Relaxed point defects in Cu2Al3Ga3TeS9 (P1)

Each is one defect in a periodic cell, named by the atoms that it adds and removes. Nearby atoms may have rearranged, and its site needn't be the most stable one. Unless it was free, the lattice is the bulk crystal's, which may come from another functional.

Ga in place of one Cu atom (Al9Cu5Ga10S27Te3, charge +1, atomic moments summing to 0.7 μB), relaxed in r2SCAN:
54
Lattice="0.1692 -8.6676 -4.9076 -0.0619 2.2214 -9.8316 11.8604 -0.0092 0.0013" pbc="T T T"
S 4.265 -5.38 -13.765
S 7.68 -6.491 -13.167
Ga 2.58 -4.359 -12.701
S 6.197 -3.246 -11.918
Ga 9.379 -6.524 -11.723
Al 1.14 -0.918 -11.395
S 9.988 -4.371 -11.183
S 1.895 -5.401 -10.801
Al 4.711 -2.002 -10.717
Ga 7.964 -3.37 -10.263
S 5.338 0.089 -10.297
S 5.491 -6.444 -10.248
S 8.736 -0.979 -9.692
Te 0.495 -2.403 -9.367
Cu 3.525 1.119 -9.358
Cu 3.68 -5.377 -9.343
S 4.273 -3.205 -8.878
Al 6.852 0.069 -8.656
Al 7.012 -6.585 -8.627
Ga 10.621 -7.627 -8.17
S 7.656 -4.465 -8.131
Ga 10.505 -1.104 -8.145
S 11.245 -5.427 -7.78
Ga 2.578 -2.207 -7.788
S 11.091 1.1 -7.758
S 3.099 -6.442 -7.334
S 2.969 0.084 -7.329
S 6.48 -7.664 -6.759
Ga 9.441 -4.33 -6.762
S 6.357 -1.091 -6.817
Al 1.287 -5.318 -6.472
Al 1.148 1.208 -6.459
S 9.937 -2.187 -6.262
S 1.844 -3.254 -5.911
Al 4.889 -6.433 -5.767
Al 4.771 0.095 -5.765
S 5.395 -4.279 -5.449
Cu 8.259 -7.66 -5.315
Cu 8.115 -1.157 -5.339
S 8.801 -5.447 -4.763
S 8.68 1.055 -4.78
Cu 3.629 -3.221 -4.457
Te 0.458 -0.28 -4.451
Te 0.567 -6.786 -4.441
Al 6.958 -4.274 -3.872
S 4.232 -1.074 -3.926
S 7.576 -2.19 -3.362
Ga 10.569 -5.455 -3.265
S 11.156 -3.265 -2.863
Ga 2.527 -0.066 -2.877
S 3.01 -4.267 -2.445
Ga 9.308 -2.111 -1.952
S 9.903 -0.025 -1.36
S 1.804 -1.096 -0.983

Ga in place of one Al atom (Al8Cu6Ga10S27Te3, charge -2), loosely relaxed in r2SCAN:
54
Lattice="0.1692 -8.6676 -4.9076 -0.0619 2.2214 -9.8316 11.8604 -0.0092 0.0013" pbc="T T T"
S 4.339 -5.385 -13.755
S 7.684 -6.457 -13.163
Ga 2.536 -4.391 -12.825
S 3.149 -2.138 -12.23
Ga 9.404 -6.317 -11.739
S 6.485 -3.238 -11.729
Al 1.302 -0.981 -11.525
S 10.047 -4.247 -11.15
S 1.925 -5.396 -10.849
Al 4.892 -2.082 -10.689
S 5.464 -6.457 -10.24
Cu 8.187 -3.305 -10.163
S 5.358 0.059 -10.239
S 8.838 -7.564 -9.734
S 8.602 -1.078 -9.52
Te 0.461 -2.337 -9.422
Cu 3.553 1.132 -9.351
Cu 3.657 -5.389 -9.344
S 4.283 -3.235 -8.861
Al 7.042 -6.498 -8.655
Al 6.869 0.077 -8.587
S 7.646 -4.39 -8.221
Ga 10.537 -7.704 -8.122
Ga 10.424 -1.083 -8.138
Ga 2.546 -2.229 -7.865
S 11.058 1.117 -7.753
S 11.187 -5.496 -7.737
S 3.083 -6.458 -7.348
S 2.935 0.08 -7.331
S 6.528 -7.617 -6.789
Ga 9.356 -4.339 -6.761
S 6.291 -1.073 -6.772
Al 1.115 1.24 -6.481
Al 1.234 -5.398 -6.396
S 9.932 -2.201 -6.243
S 1.856 -3.286 -6.002
Al 4.879 -6.476 -5.79
Al 4.707 0.1 -5.741
S 5.33 -4.33 -5.442
Cu 8.102 -1.125 -5.352
Cu 8.345 -7.698 -5.338
S 8.839 -5.41 -4.738
Te 0.436 -0.227 -4.461
Te 0.529 -6.825 -4.448
Cu 3.576 -3.257 -4.45
S 4.128 -1.079 -3.933
Ga 6.918 -4.3 -3.845
S 7.319 -2.11 -3.456
S 11.872 -3.385 -3.368
Ga 10.06 -4.635 -2.769
Ga 2.455 -0.066 -2.833
Ga 9.069 -2.491 -2.048
S 9.815 -0.303 -1.455
S 1.842 -1.16 -0.964

Al in place of one S atom (Al10Cu6Ga9S26Te3, charge +1), loosely relaxed in r2SCAN:
54
Lattice="0.1692 -8.6676 -4.9076 -0.0619 2.2214 -9.8316 11.8604 -0.0092 0.0013" pbc="T T T"
S 4.307 -5.43 -13.746
S 7.707 -6.511 -13.22
Ga 2.579 -4.373 -12.719
S 2.971 -2.076 -12.261
Ga 9.441 -6.411 -11.792
S 6.411 -3.256 -11.746
Al 1.065 -0.954 -11.423
S 9.972 -4.315 -11.188
S 1.912 -5.426 -10.814
Al 4.767 -2.177 -10.729
S 5.383 0.021 -10.35
S 5.488 -6.479 -10.263
Cu 8.141 -3.313 -10.214
S 8.911 -7.576 -9.717
S 8.741 -1.111 -9.631
Te 0.478 -2.424 -9.364
Cu 3.539 1.107 -9.38
Cu 3.679 -5.412 -9.348
S 4.273 -3.248 -8.838
Al 7.09 -6.516 -8.714
Al 7.008 0.015 -8.67
S 7.642 -4.405 -8.251
Ga 10.672 -7.564 -8.135
Ga 10.474 -1.121 -8.114
S 11.234 -5.359 -7.776
Ga 2.542 -2.254 -7.813
S 11.117 1.087 -7.797
S 3.089 -6.515 -7.351
S 2.989 0.044 -7.347
S 6.587 -7.795 -6.87
S 6.323 -1.146 -6.869
Ga 9.326 -4.32 -6.772
Al 1.269 -5.333 -6.465
Al 1.155 1.197 -6.494
S 9.973 -2.218 -6.186
S 1.857 -3.274 -5.903
Al 4.877 -6.589 -5.807
Cu 8.231 -0.896 -5.756
Al 4.788 0.09 -5.812
S 5.357 -4.446 -5.542
Cu 8.32 -7.552 -5.321
S 8.69 -5.29 -4.714
Cu 3.664 -3.334 -4.479
Te 0.466 -0.284 -4.475
Te 0.543 -6.709 -4.402
S 4.286 -1.143 -3.926
Al 6.69 -4.168 -3.769
Ga 10.494 -5.343 -3.225
Ga 2.491 -0.111 -2.875
S 11.048 -3.171 -2.79
Al 6.473 -1.787 -2.663
Ga 9.004 -1.854 -1.848
S 10.042 0.141 -1.28
S 1.833 -1.153 -0.987

Al in place of one S atom (Al10Cu6Ga9S26Te3, charge +3), loosely relaxed in r2SCAN:
54
Lattice="0.1692 -8.6676 -4.9076 -0.0619 2.2214 -9.8316 11.8604 -0.0092 0.0013" pbc="T T T"
S 4.339 -5.354 -13.753
S 7.691 -6.509 -13.165
Ga 2.554 -4.379 -12.722
Ga 9.477 -6.439 -11.784
S 6.476 -3.117 -11.645
Al 1.005 -0.917 -11.412
S 10.01 -4.343 -11.174
S 1.909 -5.412 -10.815
Al 4.678 -2.119 -10.755
S 5.497 -6.484 -10.273
S 5.317 0.084 -10.292
Cu 8.253 -3.309 -10.183
S 8.705 -1.057 -9.707
Cu 3.704 -5.367 -9.401
Te 0.476 -2.428 -9.373
Cu 3.514 1.168 -9.309
S 4.29 -3.214 -8.864
Al 7.14 -6.461 -8.788
Al 6.997 0.017 -8.637
S 7.629 -4.362 -8.251
Ga 10.696 -7.636 -8.154
Ga 10.485 -1.087 -8.177
S 11.258 -5.417 -7.825
Ga 2.552 -2.239 -7.819
S 11.146 1.095 -7.802
S 3.08 -6.497 -7.414
S 3.021 0.043 -7.305
Ga 9.396 -4.305 -6.893
S 6.338 -1.196 -6.872
S 6.591 -7.621 -6.824
Al 1.265 -5.318 -6.483
Al 1.177 1.196 -6.477
S 9.998 -2.216 -6.254
S 1.931 -3.287 -5.903
Al 4.752 -6.507 -5.845
Cu 8.267 -0.881 -5.831
Al 4.85 0.073 -5.804
S 5.452 -4.412 -5.467
Cu 8.35 -7.679 -5.28
S 8.872 -5.445 -4.811
S 8.761 1.07 -4.821
Te 0.561 -6.763 -4.453
Te 0.515 -0.343 -4.481
Cu 3.703 -3.355 -4.437
Al 6.822 -5.139 -3.94
S 4.434 -1.191 -3.847
Ga 10.587 -5.409 -3.195
Ga 2.524 -0.132 -2.854
S 10.977 -3.19 -2.844
S 2.975 -4.286 -2.443
Al 6.349 -1.233 -2.362
Ga 8.931 -1.991 -1.974
S 9.962 -0.039 -1.362
S 1.837 -1.136 -0.966

Al in place of one S atom (Al10Cu6Ga9S26Te3, charge +5), loosely relaxed in r2SCAN:
54
Lattice="0.1692 -8.6676 -4.9076 -0.0619 2.2214 -9.8316 11.8604 -0.0092 0.0013" pbc="T T T"
S 4.4 -5.298 -13.843
S 7.695 -6.494 -13.133
Ga 2.553 -4.451 -12.779
S 3.026 -2.163 -12.291
Ga 9.506 -6.457 -11.782
S 6.554 -3.251 -11.604
Al 1.259 -1.02 -11.361
S 10.101 -4.393 -11.129
S 1.887 -5.412 -10.864
Al 4.74 -2.311 -10.75
S 5.449 -6.43 -10.329
S 5.462 -0.096 -10.311
Cu 8.319 -3.418 -10.153
S 8.831 -1.164 -9.645
Cu 3.719 1.215 -9.529
Cu 3.657 -5.338 -9.436
Te 0.538 -2.493 -9.349
Al 7.102 -6.425 -8.877
S 4.338 -3.26 -8.801
Al 7.108 0.04 -8.618
Ga 10.649 -7.601 -8.251
S 7.588 -4.36 -8.222
Ga 10.609 -1.176 -8.051
S 11.142 1.059 -7.856
S 11.202 -5.408 -7.828
Ga 2.605 -2.225 -7.818
S 2.997 -6.409 -7.454
S 3.041 0.092 -7.412
Ga 9.353 -4.338 -6.865
S 6.335 -1.183 -6.915
S 6.494 -7.497 -6.813
Al 1.183 1.204 -6.554
Al 1.205 -5.257 -6.49
S 9.977 -2.267 -6.183
Al 4.669 -6.302 -5.887
S 1.905 -3.233 -5.902
Cu 8.252 -0.909 -5.853
Al 4.842 0.145 -5.906
S 5.495 -4.3 -5.418
Cu 8.205 -7.582 -5.202
S 8.709 1.061 -4.862
S 8.872 -5.424 -4.767
Te 0.401 -0.345 -4.579
Te 0.555 -6.817 -4.519
Cu 3.65 -3.383 -4.452
Al 6.774 -5.257 -3.912
S 4.152 -1.107 -3.944
Ga 10.617 -5.529 -3.187
S 11.267 -3.272 -2.854
Ga 2.29 0.004 -2.913
Al 5.212 -0.75 -2.01
S 9.707 0.014 -1.467
Ga 9.921 -2.144 -1.423
S 1.9 -1.142 -1.001

Al in place of one S atom (Al10Cu6Ga9S26Te3, charge -1), relaxed in r2SCAN:
54
Lattice="0.1692 -8.6676 -4.9076 -0.0619 2.2214 -9.8316 11.8604 -0.0092 0.0013" pbc="T T T"
S 4.345 -5.348 -13.698
S 7.654 -6.527 -13.164
Ga 2.543 -4.42 -12.727
S 3.14 -2.179 -12.197
Ga 9.382 -6.379 -11.752
S 6.478 -3.246 -11.731
Al 1.413 -0.846 -11.494
S 10.029 -4.279 -11.337
S 1.856 -5.495 -10.813
Al 4.889 -2.133 -10.64
S 5.42 -6.477 -10.295
Cu 8.259 -3.269 -10.282
S 5.362 0.006 -10.219
S 8.815 -7.561 -9.727
S 8.724 -1.036 -9.722
Te 0.486 -2.357 -9.461
Cu 3.635 -5.41 -9.36
Cu 3.68 1.133 -9.196
S 4.254 -3.279 -8.802
Al 6.98 -6.482 -8.698
Al 6.94 0 -8.651
S 7.646 -4.367 -8.355
Ga 10.439 -1.138 -8.198
Ga 10.5 -7.546 -8.119
S 11.184 -5.368 -7.781
Ga 2.499 -2.274 -7.822
S 11.071 1.038 -7.714
S 3.075 -6.429 -7.326
S 2.93 0.011 -7.286
S 6.37 -7.625 -6.864
Ga 9.256 -4.322 -6.807
S 6.36 -1.117 -6.795
Al 1.21 -5.391 -6.449
Al 1.098 1.108 -6.438
S 9.908 -2.217 -6.258
S 1.794 -3.318 -5.894
Al 4.76 0.05 -5.763
Al 4.876 -6.414 -5.739
S 5.392 -4.287 -5.367
Cu 8.038 -7.636 -5.313
Cu 8.097 -1.166 -5.278
S 8.665 -5.46 -4.861
Te 0.563 -6.943 -4.494
Cu 3.57 -3.293 -4.409
Te 0.385 -0.31 -4.296
S 4.142 -1.117 -3.951
Al 6.964 -4.266 -3.757
Ga 10.576 -5.32 -3.453
S 7.411 -2.124 -3.325
Al 11.346 -3.013 -3.121
Ga 2.558 -0.052 -2.781
Ga 9.344 -2.048 -2.093
S 9.709 0.113 -1.343
S 2.026 -1.079 -0.863

Al in place of one S atom (Al10Cu6Ga9S26Te3, charge -3), loosely relaxed in r2SCAN:
54
Lattice="0.1692 -8.6676 -4.9076 -0.0619 2.2214 -9.8316 11.8604 -0.0092 0.0013" pbc="T T T"
S 4.317 -5.345 -13.759
S 7.682 -6.597 -13.156
Ga 2.567 -4.33 -12.759
Ga 9.456 -6.489 -11.763
S 6.404 -3.271 -11.714
S 9.958 -4.417 -11.141
S 1.95 -5.365 -10.822
Al 4.832 -2.076 -10.696
S 5.502 -6.444 -10.255
Cu 8.189 -3.266 -10.213
S 5.295 0.05 -10.235
S 8.654 -1.012 -9.956
Te 0.361 -2.145 -9.469
Cu 3.709 -5.355 -9.348
Cu 3.556 1.155 -9.273
S 4.256 -3.192 -8.837
Al 6.985 -0.047 -8.769
Al 7.083 -6.465 -8.662
S 7.783 -4.368 -8.187
Ga 10.549 -7.566 -8.119
Ga 2.419 -2.206 -7.967
Ga 10.007 -1.174 -7.828
S 11.144 1.157 -7.775
S 11.196 -5.379 -7.737
S 3.093 -6.392 -7.34
S 2.954 0.083 -7.308
S 6.396 -7.641 -6.876
S 6.434 -1.095 -6.832
Ga 9.361 -4.416 -6.532
Al 1.127 1.276 -6.513
Al 1.23 -5.334 -6.435
S 1.871 -3.263 -5.992
Al 4.886 -6.422 -5.782
Al 4.816 0.09 -5.825
S 10.24 -2.578 -5.537
S 5.412 -4.311 -5.394
Cu 8.077 -7.765 -5.33
Cu 8.211 -1.295 -5.332
S 8.676 1.027 -4.8
S 8.627 -5.633 -4.704
Te 0.574 -6.859 -4.475
Cu 3.605 -3.249 -4.477
Te 0.472 -0.134 -4.411
S 4.175 -1.067 -4.016
Al 6.949 -4.319 -3.748
Al 11.158 -3.08 -3.395
S 7.327 -2.163 -3.392
Ga 10.498 -5.391 -3.154
Ga 2.565 -0.012 -2.865
S 3.155 -4.307 -2.436
Ga 9.279 -2.164 -2.154
Al 1.27 -3.066 -1.816
S 9.747 0.033 -1.389
S 1.958 -1.086 -1.006

Al in place of one S atom (Al10Cu6Ga9S26Te3, charge +2, atomic moments summing to 0.5 μB), loosely relaxed in r2SCAN:
54
Lattice="0.1692 -8.6676 -4.9076 -0.0619 2.2214 -9.8316 11.8604 -0.0092 0.0013" pbc="T T T"
S 4.332 -5.415 -13.733
S 7.702 -6.506 -13.196
Ga 2.573 -4.398 -12.725
Ga 9.461 -6.428 -11.794
S 6.426 -3.196 -11.743
Al 1.065 -0.959 -11.412
S 9.987 -4.331 -11.187
S 1.917 -5.429 -10.81
Al 4.733 -2.166 -10.734
S 5.499 -6.487 -10.267
S 5.358 0.04 -10.347
Cu 8.167 -3.314 -10.229
S 8.733 -1.099 -9.668
Cu 3.692 -5.413 -9.354
Te 0.48 -2.446 -9.367
Cu 3.537 1.129 -9.359
S 4.292 -3.251 -8.845
Al 7.121 -6.512 -8.748
Al 7.008 0.027 -8.672
S 7.652 -4.404 -8.263
Ga 10.684 -7.607 -8.155
Ga 10.493 -1.116 -8.141
S 11.252 -5.403 -7.79
Ga 2.556 -2.259 -7.822
S 11.136 1.08 -7.799
S 3.126 -6.509 -7.345
S 3.005 0.034 -7.336
S 6.607 -7.774 -6.868
S 6.331 -1.169 -6.893
Ga 9.364 -4.328 -6.818
Al 1.286 -5.339 -6.471
Al 1.171 1.19 -6.488
S 9.988 -2.226 -6.221
S 1.895 -3.287 -5.909
Al 4.885 -6.553 -5.781
Cu 8.24 -0.906 -5.792
Al 4.819 0.081 -5.826
S 5.419 -4.401 -5.529
Cu 8.335 -7.603 -5.298
S 8.757 1.066 -4.827
S 8.735 -5.327 -4.747
Cu 3.694 -3.361 -4.465
Te 0.506 -0.312 -4.471
Te 0.55 -6.753 -4.433
S 4.333 -1.172 -3.911
Al 6.806 -4.259 -3.796
Ga 10.521 -5.4 -3.233
S 11.044 -3.201 -2.825
Ga 2.517 -0.111 -2.846
Al 6.39 -1.561 -2.586
S 3.013 -4.312 -2.439
Ga 9.067 -2.002 -1.905
S 9.978 0.037 -1.33
S 1.837 -1.159 -0.974

Al in place of one S atom (Al10Cu6Ga9S26Te3, charge -2, atomic moments summing to 0.4 μB), relaxed in r2SCAN:
54
Lattice="0.1692 -8.6676 -4.9076 -0.0619 2.2214 -9.8316 11.8604 -0.0092 0.0013" pbc="T T T"
S 4.345 -5.352 -13.718
S 7.652 -6.543 -13.181
Ga 2.566 -4.374 -12.748
S 3.112 -2.142 -12.199
Ga 9.357 -6.444 -11.738
S 6.462 -3.248 -11.725
Al 1.266 -0.862 -11.574
S 9.989 -4.38 -11.239
S 1.896 -5.426 -10.832
Al 4.866 -2.114 -10.662
S 5.444 -6.468 -10.268
Cu 8.23 -3.289 -10.247
S 5.353 0.017 -10.218
S 8.71 -1.067 -9.711
Te 0.482 -2.323 -9.461
Cu 3.651 -5.394 -9.353
Cu 3.63 1.143 -9.249
S 4.258 -3.253 -8.815
Al 7.007 -6.486 -8.666
Al 6.95 -0.019 -8.663
S 7.653 -4.374 -8.287
Ga 10.413 -1.143 -8.189
Ga 10.506 -7.55 -8.098
Ga 2.494 -2.258 -7.827
S 11.191 -5.37 -7.75
S 11.068 1.048 -7.728
S 3.07 -6.412 -7.321
S 2.935 0.049 -7.306
S 6.383 -7.634 -6.847
S 6.351 -1.098 -6.787
Ga 9.277 -4.339 -6.734
Al 1.113 1.191 -6.464
Al 1.208 -5.37 -6.408
S 9.933 -2.219 -6.236
S 1.805 -3.291 -5.896
Al 4.872 -6.419 -5.751
Al 4.748 0.07 -5.765
S 5.382 -4.299 -5.357
Cu 8.1 -7.669 -5.331
Cu 8.094 -1.193 -5.278
S 8.682 -5.494 -4.808
S 8.638 1.072 -4.787
Te 0.564 -6.918 -4.456
Cu 3.572 -3.276 -4.404
Te 0.421 -0.186 -4.356
S 4.146 -1.092 -3.948
Al 6.972 -4.287 -3.762
Al 11.358 -3.029 -3.395
Ga 10.579 -5.312 -3.261
S 7.421 -2.155 -3.322
Ga 2.536 -0.042 -2.795
Ga 9.439 -2.148 -2.177
S 9.745 0.043 -1.358
S 1.98 -1.111 -0.911

Al in place of one Te atom (Al10Cu6Ga9S27Te2, charge +1), loosely relaxed in r2SCAN:
54
Lattice="0.1692 -8.6676 -4.9076 -0.0619 2.2214 -9.8316 11.8604 -0.0092 0.0013" pbc="T T T"
S 4.262 -5.27 -13.807
Ga 2.374 -4.061 -13.351
S 7.688 -6.515 -13.202
S 6.352 -3.211 -11.695
Ga 9.256 -6.42 -11.625
Al 1.077 -0.911 -11.355
S 1.808 -5.174 -11.27
S 9.98 -4.359 -11.231
Al 4.738 -2.019 -10.676
Cu 8.168 -3.298 -10.3
S 5.255 0.118 -10.25
S 5.441 -6.38 -10.229
Cu 3.53 -5.218 -9.67
S 8.678 -1.08 -9.725
S 8.872 -7.592 -9.628
Cu 3.469 1.249 -9.352
Te 0.505 -2.46 -9.343
S 4.226 -3.205 -8.83
Al 6.826 0.046 -8.666
Al 7.034 -6.417 -8.649
S 7.797 -4.343 -8.286
Ga 10.697 -7.449 -8.162
Ga 10.431 -1.207 -8.236
S 11.084 1.1 -7.814
Ga 2.549 -2.217 -7.721
S 3.131 -6.286 -7.325
S 2.985 0.109 -7.315
S 11.405 -5.479 -7.239
S 6.566 -7.598 -6.82
S 6.351 -1.042 -6.759
Ga 9.41 -4.286 -6.725
Al 1.235 1.362 -6.552
S 9.959 -2.129 -6.254
Al 1.56 -5.363 -5.873
Al 4.983 -6.395 -5.797
S 1.86 -3.158 -5.776
Al 4.764 0.154 -5.706
Cu 8.289 -7.618 -5.297
S 5.456 -4.248 -5.349
Cu 8.122 -1.142 -5.313
Al 11.612 -8.385 -4.762
S 8.798 -5.422 -4.767
Te 0.471 -0.118 -4.509
Cu 3.687 -3.144 -4.395
S 4.2 -0.97 -3.818
Al 6.974 -4.322 -3.716
Ga 10.682 -6.173 -3.552
S 7.652 -2.206 -3.327
S 11.258 -3.52 -2.927
Ga 2.508 0.158 -2.864
S 3.015 -4.104 -2.371
Ga 9.424 -2.45 -2.006
S 9.864 -0.136 -1.444
S 1.574 -0.888 -0.868

Al in place of one Te atom (Al10Cu6Ga9S27Te2, charge +3), loosely relaxed in r2SCAN:
54
Lattice="0.1692 -8.6676 -4.9076 -0.0619 2.2214 -9.8316 11.8604 -0.0092 0.0013" pbc="T T T"
S 3.837 -5.267 -13.989
S 7.678 -6.463 -13.183
Ga 3.564 -4.267 -12.053
S 6.2 -3.23 -11.702
Ga 9.254 -6.371 -11.623
Al 1.08 -0.966 -11.37
S 9.965 -4.298 -11.265
S 1.799 -5.245 -10.91
Al 4.774 -1.831 -10.601
S 5.468 -6.419 -10.261
Cu 8.106 -3.309 -10.324
S 5.311 0.264 -10.244
S 8.648 -1.08 -9.735
Cu 3.673 -5.192 -9.543
Te 0.483 -2.422 -9.317
Cu 3.418 1.143 -9.331
S 4.271 -3.11 -8.805
Al 7.016 -6.433 -8.626
Al 6.85 0.099 -8.628
S 7.669 -4.32 -8.314
Ga 10.626 -7.585 -8.236
Ga 10.393 -1.166 -8.231
S 11.103 1.156 -7.808
Ga 2.547 -2.126 -7.743
S 11.198 -5.475 -7.55
S 3.146 -6.376 -7.423
S 2.988 0.131 -7.292
Al 1.415 -5.093 -6.881
S 6.501 -7.596 -6.789
Ga 9.256 -4.222 -6.754
S 6.353 -1.069 -6.778
Al 1.214 1.302 -6.48
S 9.937 -2.125 -6.26
S 1.872 -3.243 -5.85
Al 4.959 -6.345 -5.766
Al 4.784 0.101 -5.701
S 5.465 -4.231 -5.368
Cu 8.27 -7.616 -5.302
Cu 8.091 -1.182 -5.291
Al 11.696 -8.35 -4.777
S 8.826 -5.428 -4.794
S 8.644 1.061 -4.755
Te 0.408 -0.267 -4.54
Cu 3.681 -3.203 -4.404
S 4.18 -1.043 -3.84
Al 6.99 -4.342 -3.747
Ga 10.781 -6.02 -3.55
S 7.631 -2.232 -3.298
S 11.272 -3.518 -2.962
Ga 2.445 0.039 -2.936
S 3.094 -4.13 -2.339
Ga 9.427 -2.444 -1.997
S 9.869 -0.123 -1.413
S 1.594 -0.951 -0.917

Al in place of one Te atom (Al10Cu6Ga9S27Te2, charge -1), loosely relaxed in r2SCAN:
54
Lattice="0.1692 -8.6676 -4.9076 -0.0619 2.2214 -9.8316 11.8604 -0.0092 0.0013" pbc="T T T"
S 4.369 -5.372 -13.701
S 7.714 -6.5 -13.225
Ga 2.285 -4.753 -12.973
S 2.877 -2.149 -12.256
Ga 9.339 -6.389 -11.681
S 6.374 -3.155 -11.733
Al 1.171 -0.918 -11.418
S 9.88 -4.289 -11.182
S 1.921 -5.471 -10.784
Al 4.683 -2.07 -10.734
S 5.504 -6.47 -10.287
S 5.263 0.054 -10.266
Cu 8.098 -3.206 -10.237
S 8.836 -7.569 -9.669
S 8.718 -1.003 -9.72
Cu 3.717 -5.394 -9.378
Te 0.481 -2.35 -9.357
Cu 3.507 1.184 -9.314
S 4.232 -3.228 -8.847
Al 6.856 0.062 -8.695
Al 7.02 -6.446 -8.649
S 7.6 -4.31 -8.282
Ga 10.626 -7.492 -8.173
Ga 10.468 -1.031 -8.191
S 11.169 -5.297 -7.919
S 11.104 1.194 -7.756
Ga 2.514 -2.312 -7.727
S 3.194 -6.434 -7.358
S 2.937 0.018 -7.298
S 6.535 -7.586 -6.788
Ga 9.319 -4.247 -6.845
S 6.372 -1.071 -6.816
Al 1.189 -5.528 -6.51
Al 1.139 1.172 -6.412
S 9.927 -2.121 -6.3
S 1.776 -3.423 -5.887
Al 4.762 0.074 -5.757
Al 4.935 -6.422 -5.709
Cu 8.324 -7.571 -5.324
S 5.403 -4.262 -5.314
Cu 8.118 -1.115 -5.319
S 8.757 -5.322 -4.821
Al 0.409 -7.14 -4.744
Cu 3.541 -3.281 -4.402
Te 0.433 -0.281 -4.384
S 4.187 -1.115 -3.934
Al 7 -4.231 -3.742
Ga 10.654 -5.775 -3.403
S 7.676 -2.103 -3.295
S 11.204 -3.36 -2.85
Ga 2.563 -0.006 -2.853
Ga 9.454 -2.137 -1.903
S 10.076 0.112 -1.266
S 1.763 -1.025 -0.945

Al in place of one Te atom (Al10Cu6Ga9S27Te2, charge -3), relaxed in r2SCAN:
54
Lattice="0.1692 -8.6676 -4.9076 -0.0619 2.2214 -9.8316 11.8604 -0.0092 0.0013" pbc="T T T"
S 4.213 -5.294 -13.74
S 7.713 -6.498 -13.21
Ga 1.999 -4.497 -13.22
S 2.946 -1.999 -12.194
Ga 9.401 -6.339 -11.73
S 6.383 -3.155 -11.705
Al 1.153 -0.899 -11.399
S 10.022 -4.282 -11.296
S 1.899 -5.389 -10.882
Al 4.707 -2.025 -10.709
S 5.447 -6.424 -10.269
Cu 8.22 -3.283 -10.317
S 5.298 0.092 -10.221
S 8.837 -7.545 -9.694
S 8.704 -1.046 -9.703
Cu 3.607 -5.366 -9.363
Te 0.474 -2.391 -9.353
Cu 3.524 1.216 -9.301
S 4.229 -3.2 -8.835
Al 7.008 -6.438 -8.673
Al 6.894 0.06 -8.669
S 7.635 -4.326 -8.322
Ga 10.61 -7.463 -8.166
Ga 10.442 -1.138 -8.143
S 11.082 1.077 -7.796
S 11.176 -5.323 -7.712
Ga 2.494 -2.316 -7.696
S 3.088 -6.37 -7.306
S 2.926 0.058 -7.311
S 6.499 -7.558 -6.807
Ga 9.271 -4.335 -6.773
S 6.353 -1.039 -6.785
Al 1.137 1.265 -6.464
S 9.873 -2.192 -6.257
Al 1.079 -5.596 -5.946
S 1.781 -3.37 -5.834
Al 4.724 0.128 -5.77
Al 4.859 -6.415 -5.741
Cu 8.269 -7.563 -5.324
S 5.392 -4.267 -5.315
Cu 8.106 -1.1 -5.288
Al 0.315 -7.815 -4.901
S 8.799 -5.381 -4.777
Cu 3.556 -3.222 -4.388
Te 0.423 -0.204 -4.424
S 4.162 -1.029 -3.93
Al 7.018 -4.32 -3.774
Ga 11.212 -5.904 -3.622
S 7.621 -2.178 -3.317
Ga 2.516 0.081 -2.859
S 11.217 -3.291 -2.824
Ga 9.416 -2.205 -1.951
S 9.916 -0.001 -1.364
S 1.775 -1.028 -0.938

Al in place of one Te atom (Al10Cu6Ga9S27Te2, charge +2, atomic moments summing to 0.6 μB), loosely relaxed in r2SCAN:
54
Lattice="0.1692 -8.6676 -4.9076 -0.0619 2.2214 -9.8316 11.8604 -0.0092 0.0013" pbc="T T T"
S 3.771 -5.263 -14.016
S 7.699 -6.428 -13.216
S 3.038 -1.954 -12.129
Ga 3.689 -4.304 -12.016
Ga 9.332 -6.355 -11.706
S 6.167 -3.207 -11.683
Al 1.111 -0.966 -11.348
S 9.924 -4.267 -11.224
S 1.858 -5.272 -10.945
Al 4.723 -1.832 -10.528
S 5.446 -6.465 -10.292
Cu 8.081 -3.283 -10.297
S 5.307 0.26 -10.222
S 8.82 -7.579 -9.733
S 8.673 -1.031 -9.741
Cu 3.675 -5.238 -9.51
Te 0.451 -2.434 -9.318
Cu 3.423 1.128 -9.265
S 4.236 -3.152 -8.751
Al 7.026 -6.439 -8.68
Al 6.878 0.128 -8.64
Ga 10.603 -7.516 -8.267
S 7.649 -4.318 -8.31
Ga 10.446 -1.052 -8.237
S 11.167 1.306 -7.939
S 11.211 -5.406 -7.678
Ga 2.437 -2.382 -7.612
S 3.112 -6.418 -7.447
S 2.927 -0.012 -7.292
S 6.517 -7.591 -6.827
Ga 9.323 -4.225 -6.814
S 6.379 -1.065 -6.814
Al 1.209 1.289 -6.527
Al 1.222 -5.663 -6.319
S 9.935 -2.089 -6.304
Al 4.912 -6.384 -5.842
Al 4.756 0.049 -5.758
S 1.753 -3.531 -5.736
S 5.42 -4.274 -5.351
Cu 8.278 -7.561 -5.339
Cu 8.103 -1.163 -5.302
Al 11.998 -7.953 -5.014
S 8.795 -5.365 -4.812
Te 0.419 -0.217 -4.528
Cu 3.603 -3.278 -4.395
S 4.198 -1.112 -3.908
Al 6.97 -4.302 -3.757
Ga 10.722 -5.805 -3.459
S 7.633 -2.188 -3.299
Ga 2.508 -0.003 -2.961
S 11.252 -3.406 -2.91
Ga 9.427 -2.294 -1.963
S 9.95 0.007 -1.39
S 1.667 -0.997 -0.961
